Relaxed surfaces of Be3OCo (P-4m2)

Miller indices refer to the conventional cell with roughly a = 2.6 Å, c = 22.6 Å. A slab's termination, or an adsorbate's site, needn't be the most stable one. Unless it was free, the lattice is the bulk crystal's, which may come from another functional.

A (101) slab (48 Be, 16 Co and 16 O atoms), relaxed in PBEsol with the first 32 atoms held:
80
Lattice="2.6387 0 0 0 22.657 0 0 0 24.7331" pbc="T T F"
O 0 21.238 10.373
Be 0 10.868 10.486
Be 1.319 1.454 10.71
O 0 2.412 10.822
Be 0 13.288 10.769
Be 1.319 4.867 11.11
Co 0 15.727 11.055
Be 0 18.157 11.34
Be 1.319 7.107 11.373
O 1.319 19.169 11.459
Co 1.319 9.442 11.647
Be 0 22.042 11.796
O 1.319 0.343 11.908
Co 1.319 11.986 11.945
Be 1.319 14.32 12.219
Be 0 3.271 12.252
Co 0 5.7 12.536
Be 1.319 16.561 12.482
Be 0 8.14 12.823
Be 1.319 19.974 12.882
O 0 20.931 12.994
Be 0 10.56 13.106
Be 1.319 1.146 13.331
O 0 2.105 13.443
Be 0 12.98 13.39
Be 1.319 4.56 13.731
Co 0 15.42 13.676
Be 1.319 6.8 13.994
Be 0 17.85 13.961
O 1.319 18.862 14.08
Co 1.319 9.135 14.268
Be 0 21.735 14.417
O 0 2.193 7.324
Be 0 3.745 7.48
Co 0 6.058 7.461
O 0 21.486 7.742
Be 0 8.645 7.767
Be 1.319 20.744 7.828
Be 1.319 1.709 7.934
Be 0 11.132 8.091
Be 0 13.639 8.284
Co 0 16.016 8.434
Be 1.319 4.915 8.712
Be 0 18.392 8.663
O 1.319 19.402 8.72
Be 1.319 7.286 8.779
Co 1.319 9.717 9.033
Be 0 22.38 9.094
O 1.319 0.684 9.207
Co 1.319 12.297 9.323
Be 1.319 14.649 9.65
Be 0 3.672 9.822
Be 1.319 16.845 9.802
Co 0 6.052 9.996
Be 0 8.415 10.22
Be 1.319 20.275 10.26
O 1.319 0.024 14.514
Co 1.319 11.678 14.499
Be 1.319 14.011 14.828
Be 0 2.878 14.906
Co 0 5.371 15.196
Be 1.319 16.207 15.186
Be 0 7.849 15.361
Be 0 10.268 15.616
Be 1.319 19.617 15.617
O 0 20.568 15.694
Be 0 12.622 15.893
Be 1.319 0.965 16.13
O 0 1.868 16.061
Be 1.319 4.265 16.279
Co 0 15.026 16.402
Be 1.319 6.609 16.469
O 1.319 18.336 16.618
Co 1.319 8.86 16.767
Be 0 17.532 16.778
Be 0 21.687 16.866
Co 1.319 11.309 17.046
O 1.319 22.37 17.149
Be 1.319 13.487 17.309
Be 1.319 15.753 17.776

A (101) slab (48 Be, 16 Co and 16 O atoms), relaxed in PBEsol with the first 33 atoms held:
80
Lattice="2.6387 0 0 0 22.657 0 0 0 26.2746" pbc="T T F"
Be 1.319 14.32 11.14
Be 0 3.271 11.172
Be 1.319 16.561 11.402
Co 0 5.7 11.457
Be 0 8.14 11.743
Be 1.319 19.974 11.803
O 0 20.931 11.915
Be 0 10.56 12.027
Be 1.319 1.146 12.252
Be 0 12.98 12.311
O 0 2.105 12.364
Co 0 15.42 12.597
Be 1.319 4.56 12.652
Be 1.319 6.8 12.915
Be 0 17.85 12.882
O 1.319 18.862 13.001
Co 1.319 9.135 13.188
Be 0 21.735 13.337
O 1.319 0.036 13.45
Co 1.319 11.678 13.487
Be 0 2.964 13.793
Be 1.319 14.013 13.76
Be 1.319 16.254 14.023
Co 0 5.393 14.078
Be 0 7.833 14.364
Be 1.319 19.667 14.423
O 0 20.624 14.536
Be 0 10.253 14.648
Be 1.319 0.839 14.872
Be 0 12.673 14.932
O 0 1.798 14.985
Co 0 15.113 15.218
Be 1.319 4.252 15.273
Be 1.319 2.125 7.249
O 0 2.853 7.184
O 1.319 0.688 8.072
Be 0 22.455 8.091
Be 0 3.748 8.527
Co 0 6.004 8.886
Be 1.319 20.382 9.232
O 0 21.28 9.212
Be 0 8.378 9.262
Be 0 10.835 9.621
Be 1.319 1.515 9.658
O 0 2.414 9.743
Be 0 13.317 9.792
Be 1.319 4.87 10.033
Co 0 15.798 10.008
Be 0 18.083 10.126
O 1.319 19.164 10.213
Be 1.319 7.072 10.337
Co 1.319 9.435 10.573
O 1.319 0.344 10.789
Be 0 22.069 10.762
Co 1.319 11.999 10.853
O 1.319 18.32 15.386
Be 1.319 6.509 15.45
Be 0 17.537 15.511
Co 1.319 8.83 15.747
Co 1.319 11.372 16.042
O 1.319 22.447 16.042
Be 0 21.583 16.187
Be 0 2.617 16.353
Be 1.319 13.711 16.365
Co 0 5.195 16.67
Be 1.319 15.914 16.705
Be 0 7.538 16.869
Be 0 9.945 17.13
O 0 20.326 17.247
Be 0 12.323 17.431
Be 1.319 3.84 17.581
Be 1.319 19.646 17.555
Co 0 14.746 17.926
Be 1.319 6.265 18.031
O 1.319 18.14 18.238
Co 1.319 8.544 18.272
Be 0 17.369 18.329
Co 1.319 11.004 18.568
Be 1.319 13.207 18.837
Be 1.319 15.504 19.268

A (203) slab (96 Be, 32 Co and 32 O atoms), relaxed in PBEsol with the first 60 atoms held:
160
Lattice="2.6387 0 0 0 45.6966 0 0 0 24.2948" pbc="T T F"
Be 1.319 13.972 10.266
Be 0 21.705 10.287
Be 1.319 29.439 10.307
Be 0 7.767 10.514
O 1.319 22.655 10.454
Co 0 38.063 10.485
Be 1.319 0.756 10.621
Be 1.319 16.194 10.657
Co 1.319 31.754 10.714
O 0 1.706 10.788
Be 0 10.167 10.936
Be 0 40.472 10.908
Be 0 25.558 10.964
O 1.319 41.476 11.085
Be 1.319 4.14 11.216
Co 1.319 34.276 11.158
Be 1.319 19.578 11.252
Be 0 12.567 11.358
O 0 20.527 11.419
Co 0 27.968 11.388
Be 1.319 6.362 11.607
Be 1.319 36.592 11.565
Be 0 44.325 11.586
Co 0 14.986 11.784
Be 0 30.387 11.814
O 1.319 45.275 11.753
Be 1.319 23.376 11.92
Co 1.319 8.677 12.014
Be 1.319 38.813 11.956
O 0 24.326 12.087
Be 0 17.395 12.208
Be 0 32.787 12.236
Be 0 2.482 12.264
O 1.319 18.399 12.384
Co 1.319 11.2 12.457
Be 1.319 26.76 12.515
Be 1.319 42.198 12.551
Co 0 4.891 12.687
Be 0 35.187 12.658
O 0 43.147 12.718
Be 1.319 13.515 12.865
Be 0 21.248 12.885
Be 1.319 28.982 12.906
Be 0 7.31 13.113
O 1.319 22.198 13.052
Co 0 37.606 13.083
Be 1.319 0.299 13.219
Be 1.319 15.737 13.256
Co 1.319 31.297 13.313
O 0 1.249 13.387
Be 0 9.71 13.535
Be 0 40.015 13.507
Be 0 25.101 13.563
O 1.319 41.019 13.684
Be 1.319 3.683 13.815
Co 1.319 33.819 13.757
Be 1.319 19.121 13.851
Be 0 12.11 13.957
O 0 20.07 14.018
Co 0 27.51 13.987
Be 0 18.521 7.002
O 1.319 19.311 7.127
O 0 1.701 7.283
Be 0 33.669 7.325
Co 1.319 12.101 7.432
Be 0 3.241 7.522
Be 1.319 27.476 7.535
Be 1.319 43.257 7.53
O 0 44.004 7.482
Co 0 5.542 7.641
Be 0 36.146 7.604
Be 1.319 14.25 7.817
Be 1.319 16.586 7.825
O 1.319 23.055 7.841
Be 1.319 29.921 7.824
Be 1.319 1.177 7.862
Be 0 22.31 7.884
Co 0 38.498 7.884
Be 0 8.089 8.076
Co 1.319 32.161 8.187
Be 0 40.855 8.23
O 1.319 41.859 8.34
Be 0 10.587 8.445
Be 0 26.075 8.494
Be 1.319 20.048 8.555
Co 1.319 34.763 8.591
Be 1.319 4.333 8.828
O 0 20.975 8.783
Co 0 28.497 8.809
Be 0 12.968 8.886
Be 0 44.817 8.887
Be 1.319 6.694 9.026
Be 1.319 37.066 9.026
O 1.319 0.077 9.067
Co 0 15.444 9.104
Be 1.319 23.845 9.239
Be 0 30.81 9.282
Be 1.319 39.25 9.295
Co 1.319 9.112 9.389
Be 0 17.85 9.545
O 0 24.779 9.474
Be 0 33.248 9.649
O 1.319 18.833 9.76
Be 0 3.023 9.862
Co 1.319 11.617 9.907
Be 1.319 27.254 9.914
Be 1.319 42.644 9.93
Be 0 35.667 10.099
O 0 43.6 10.072
Co 0 5.393 10.172
Be 1.319 5.887 14.138
Be 1.319 36.127 14.169
Be 0 43.892 14.214
O 1.319 44.82 14.348
Co 0 14.618 14.445
Be 0 29.945 14.417
Be 1.319 22.942 14.505
Co 1.319 8.233 14.56
Be 1.319 38.305 14.635
O 0 23.897 14.664
Be 0 32.341 14.744
Be 0 1.942 14.887
Be 0 16.898 14.928
Co 1.319 10.733 15.036
O 1.319 17.905 15.055
Be 1.319 26.311 15.121
Be 0 34.68 15.186
Co 0 4.435 15.304
Be 1.319 41.694 15.262
Be 1.319 13.064 15.389
Be 1.319 28.51 15.443
O 0 42.643 15.4
Be 0 6.855 15.548
Be 0 20.825 15.588
O 1.319 21.783 15.718
Co 0 37.067 15.795
Co 1.319 30.916 15.891
O 0 0.877 15.997
Be 0 9.275 16.007
Be 1.319 45.672 16.022
Be 1.319 15.163 16.053
Be 0 24.765 16.194
O 1.319 40.363 16.192
Be 1.319 3.257 16.308
Be 1.319 18.899 16.33
Co 1.319 33.284 16.255
Be 0 39.55 16.299
Be 0 11.698 16.423
Co 0 27.083 16.524
Be 1.319 5.581 16.64
O 0 19.59 16.624
Be 1.319 35.49 16.619
Be 0 43.688 16.64
Be 0 29.46 16.8
Be 1.319 22.853 16.939
Co 1.319 7.73 17.005
Co 0 13.793 16.971
O 1.319 44.357 16.959
O 0 23.556 17.229
Be 1.319 37.727 17.202

A (001) slab (12 Be, 4 Co and 4 O atoms), relaxed in PBEsol with the first 12 atoms held:
20
Lattice="2.6387 0 0 0 2.6387 0 0 0 35.3282" pbc="T T F"
Be 0 0 11.883
Be 1.319 1.319 13.078
Co 0 0 14.34
Be 1.319 1.319 15.334
Be 0 0 16.786
O 0 1.319 17.805
Be 1.319 1.319 18.77
O 1.319 0 19.734
Be 0 0 20.698
O 0 1.319 21.662
Be 1.319 1.319 22.626
O 1.319 0 23.591
Be 0 0 7.109
Co 1.319 1.319 8.168
Be 0 0 9.456
Co 1.319 1.319 10.724
Be 0 0 24.605
Be 1.319 1.319 26.031
Co 0 0 27.087
Be 1.319 1.319 28.204

A (100) slab (48 Be, 16 Co and 16 O atoms), relaxed in PBEsol with the first 40 atoms held:
80
Lattice="2.6387 0 0 0 22.5028 0 0 0 23.2556" pbc="T T F"
Be 0 0 9.649
O 1.319 0.964 9.649
Be 0 3.912 9.649
Co 0 6.358 9.649
Be 0 8.815 9.649
Be 0 11.251 9.649
Be 0 13.688 9.649
Co 0 16.145 9.649
Be 0 18.591 9.649
O 1.319 19.61 9.649
Be 1.319 1.928 10.968
O 0 2.893 10.968
Be 1.319 5.364 10.968
Be 1.319 7.62 10.968
Co 1.319 9.971 10.968
Co 1.319 12.532 10.968
Be 1.319 14.883 10.968
Be 1.319 17.138 10.968
Be 1.319 20.575 10.968
O 0 21.539 10.968
Be 0 0 12.287
O 1.319 0.964 12.287
Be 0 3.912 12.287
Co 0 6.358 12.287
Be 0 8.815 12.287
Be 0 11.251 12.287
Be 0 13.688 12.287
Co 0 16.145 12.287
Be 0 18.591 12.287
O 1.319 19.61 12.287
Be 1.319 1.928 13.607
O 0 2.893 13.607
Be 1.319 5.364 13.607
Be 1.319 7.62 13.607
Co 1.319 9.971 13.607
Co 1.319 12.532 13.607
Be 1.319 14.883 13.607
Be 1.319 17.138 13.607
Be 1.319 20.575 13.607
O 0 21.539 13.607
Be 0 18.567 6.914
O 1.319 0.892 6.998
Co 0 16.043 6.989
O 1.319 19.395 7.034
Co 0 6.285 7.069
Be 0 13.725 7.141
Be 0 0.156 7.177
Be 0 8.754 7.151
Be 0 11.247 7.234
Be 0 4.153 7.268
Be 1.319 1.925 8.221
Be 1.319 17.085 8.224
Be 1.319 20.504 8.21
O 0 2.896 8.261
Co 1.319 9.954 8.33
Co 1.319 12.53 8.341
O 0 21.484 8.26
Be 1.319 5.396 8.418
Be 1.319 7.575 8.356
Be 1.319 14.89 8.384
Be 0 13.659 14.849
Co 0 6.439 14.934
Be 0 8.833 14.851
Be 0 11.251 14.851
Be 0 0.004 15.012
O 1.319 0.966 14.974
Be 0 3.892 14.989
Co 0 16.137 15.006
O 1.319 19.586 14.981
Be 0 18.579 15.079
Be 1.319 5.4 16.043
Be 1.319 2.15 16.054
Be 1.319 7.743 16.115
Co 1.319 9.998 16.137
Co 1.319 12.499 16.14
Be 1.319 14.739 16.106
Be 1.319 20.75 16.101
O 0 2.866 16.276
Be 1.319 17.061 16.333
O 0 21.488 16.264
